Relaxed point defects in ZnIn4P4S (R3m)

Each is one defect in a periodic cell, named by the atoms that it adds and removes. Nearby atoms may have rearranged, and its site needn't be the most stable one. Unless it was free, the lattice is the bulk crystal's, which may come from another functional.

One interstitial Cl atom (ClIn28P28S7Zn7, charge -1), loosely relaxed in r2SCAN:
71
Lattice="-8.2565 -7.1504 0 2.0641 -10.7255 0 0 -2.3835 16.7346" pbc="T T T"
Zn 0.027 -7.339 0.006
Zn -2.118 -4.455 0.3
P -6.193 -17.859 2.284
P -4.189 -14.288 2.317
P -6.214 -10.74 2.299
P -2.099 -10.7 2.294
P -4.189 -7.165 2.315
P -0.01 -7.175 2.323
P -2.104 -3.649 2.392
In -0.018 -11.901 3.05
In -6.208 -15.509 3.209
In -4.14 -11.917 3.167
In -6.233 -8.371 3.173
In -2.092 -8.336 3.157
In -4.221 -4.8 3.198
In 0.017 -4.81 3.197
P -4.136 -11.893 5.732
P -0.016 -11.914 5.654
P -6.213 -8.331 5.74
P -2.07 -8.315 5.721
P -6.206 -15.487 5.764
P -4.16 -4.763 5.759
P -0.007 -4.758 5.752
In -4.144 -16.69 6.628
In -6.189 -13.1 6.596
In -2.064 -13.092 6.577
In -4.124 -9.509 6.577
In -0.018 -9.55 6.578
In -2.075 -5.948 6.608
In -0.025 -2.365 6.58
P -6.192 -13.062 9.142
P -2.063 -13.074 9.143
P -4.094 -9.474 9.128
P -0.001 -9.514 9.146
P -0.009 -2.34 9.14
P -4.129 -16.655 9.185
P -2.061 -5.921 9.169
In -6.19 -17.85 10.045
In -4.132 -14.26 10.016
In -6.157 -10.661 9.955
In -2.058 -10.702 10.041
In 0.017 -7.129 10.012
In -2.061 -3.537 10.036
In -4.116 -7.116 10.057
P -6.142 -10.632 12.482
P -6.181 -17.828 12.61
P -4.128 -14.234 12.564
P -0.001 -14.24 12.582
P -2.055 -10.643 12.597
P -4.13 -7.071 12.613
P 0.034 -7.082 12.564
In -6.174 -15.437 13.432
In -4.129 -11.855 13.418
In 0.002 -11.873 13.43
In 0.069 -4.673 13.421
In -2.073 -15.421 13.532
In -6.167 -8.307 13.453
In -2.039 -8.232 13.484
Cl -1.862 -5.74 15.112
S -7.377 -11.372 15.726
S -2.566 -15.21 15.95
S -4.079 -11.906 15.938
S -6.376 -15.46 15.953
S 0.055 -11.999 15.955
S -2.124 -8.876 15.974
S -6.137 -8.124 15.965
Zn -4.308 -16.528 16.724
Zn -6.122 -13.067 16.715
Zn -2.133 -13.044 16.703
Zn -4.319 -9.652 16.73
Zn -8.123 -9.415 16.701

One interstitial Cl atom (ClIn28P28S7Zn7, charge +1), loosely relaxed in r2SCAN:
71
Lattice="-8.2565 -7.1504 0 2.0641 -10.7255 0 0 -2.3835 16.7346" pbc="T T T"
P 1.992 -10.666 2.077
P -6.183 -10.824 2.203
P -4.021 -7.097 2.193
P -4.13 -14.294 2.279
P -2.024 -10.732 2.302
In -6.137 -8.366 2.257
P 0.023 -7.136 2.31
P -2.078 -3.591 2.3
In -6.159 -15.502 3.141
In -4.078 -11.918 3.13
In 0.057 -11.947 3.137
In -2.022 -8.365 3.133
In -4.162 -4.763 3.163
In -0.019 -4.755 3.165
Cl -6.936 -7.851 4.634
P -6.155 -15.49 5.736
P -4.135 -11.912 5.697
P 0.035 -11.92 5.732
P -2.035 -8.32 5.702
P -4.138 -4.766 5.737
P 0.004 -4.734 5.742
In -6.193 -13.103 6.586
In -2.053 -13.092 6.572
In -4.001 -9.584 6.619
In 0.03 -9.532 6.582
P -6.207 -8.307 6.574
In -2.06 -5.949 6.59
In -4.1 -16.463 6.885
In -0.147 -2.487 6.869
P -0.024 -9.494 9.144
P -6.211 -13.064 9.153
P -2.093 -13.073 9.154
P -4.157 -9.505 9.188
P -2.093 -5.933 9.154
P -4.152 -16.568 9.388
P -0.098 -2.391 9.375
In -2.072 -10.698 10.017
In -4.13 -7.127 10.049
In -0.011 -7.115 9.997
In -6.24 -17.835 10.059
In -4.149 -14.174 10.13
In -6.212 -10.714 10.057
In -2.171 -3.598 10.118
P -6.216 -17.852 12.611
P -6.202 -10.703 12.616
P -2.09 -10.685 12.575
P -4.133 -7.123 12.607
P -0.002 -7.112 12.557
P -0.054 -14.29 12.658
P -4.14 -14.233 12.672
In -6.208 -15.474 13.402
In -0.036 -11.886 13.398
In -6.198 -8.318 13.41
In -2.047 -8.308 13.396
In -0.015 -4.749 13.415
In -2.099 -15.489 13.48
In -4.13 -11.861 13.482
S -6.193 -15.538 15.912
S -0.075 -11.868 15.901
S -6.181 -8.328 15.922
S -2.004 -8.288 15.905
S -0.005 -4.761 15.926
S -2.075 -15.488 15.985
S -4.131 -11.892 15.986
Zn 1.964 -13.035 16.522
Zn -6.206 -13.228 16.625
Zn -4.006 -9.446 16.619
Zn -4.11 -16.709 16.698
Zn -2.084 -13.1 16.718
Zn 0.008 -9.517 16.722
Zn -2.053 -5.927 16.714

One interstitial Cl atom (ClIn28P28S7Zn7, atomic moments summing to 0.5 μB), loosely relaxed in r2SCAN:
71
Lattice="-8.2565 -7.1504 0 2.0641 -10.7255 0 0 -2.3835 16.7346" pbc="T T T"
P -4.179 -7.841 2.041
P -6.35 -10.833 2.242
P -6.155 -17.78 2.279
P -4.237 -14.048 2.292
P -2.089 -10.736 2.292
P -0.035 -7.189 2.295
Cl -4.886 -5.86 2.343
P -1.985 -3.479 2.281
In 0.056 -11.807 3.127
In -6.383 -8.536 3.147
In -6.165 -15.412 3.17
In -4.225 -11.721 3.191
In -2.008 -8.381 3.218
In -0.09 -4.855 3.196
In -2.052 -14.425 3.554
P -6.209 -15.448 5.727
P -4.143 -11.865 5.749
P -0.015 -11.858 5.714
P -6.213 -8.319 5.684
P -0.021 -4.738 5.744
P -2.095 -8.305 5.758
P -4.124 -4.686 5.881
In -4.146 -16.665 6.552
In -6.199 -13.073 6.599
In -4.16 -9.502 6.608
In -0.009 -9.494 6.601
In -2.06 -5.931 6.635
In -0.022 -2.34 6.58
In -2.062 -13.014 6.69
P -4.156 -16.7 9.126
P -0.02 -2.369 9.146
P -6.205 -13.097 9.161
P -2.073 -13.066 9.229
P -4.144 -9.518 9.168
P -0.014 -9.508 9.168
P -2.07 -5.948 9.193
In -6.21 -17.87 10.026
In -4.14 -14.326 9.977
In -6.21 -10.715 10.009
In -4.143 -7.14 10.01
In -0.001 -7.136 10.046
In -2.066 -3.565 10.031
In -2.069 -10.684 10.056
P -4.149 -14.377 12.538
P -6.207 -17.918 12.592
P -6.207 -10.744 12.572
P -2.08 -10.739 12.612
P -4.142 -7.177 12.58
P -0.015 -7.177 12.611
P -2.074 -3.597 12.595
In -4.147 -12.001 13.325
In -6.21 -15.541 13.429
In -2.069 -15.526 13.412
In -0.013 -11.95 13.436
In -6.193 -8.372 13.434
In -2.081 -8.364 13.449
In -0.003 -4.79 13.431
S -4.166 -12.13 15.825
S -6.24 -15.58 15.938
S -2.071 -15.543 15.935
S -6.16 -8.4 15.947
S -0.022 -4.802 15.941
S -0.014 -11.969 15.955
S -2.122 -8.416 15.971
Zn -4.114 -9.764 16.494
Zn -4.112 -16.704 16.724
Zn -6.243 -13.209 16.664
Zn -2.081 -13.166 16.704
Zn -0.037 -9.6 16.714
Zn -2.119 -5.994 16.712
Zn 0.008 -2.424 16.7
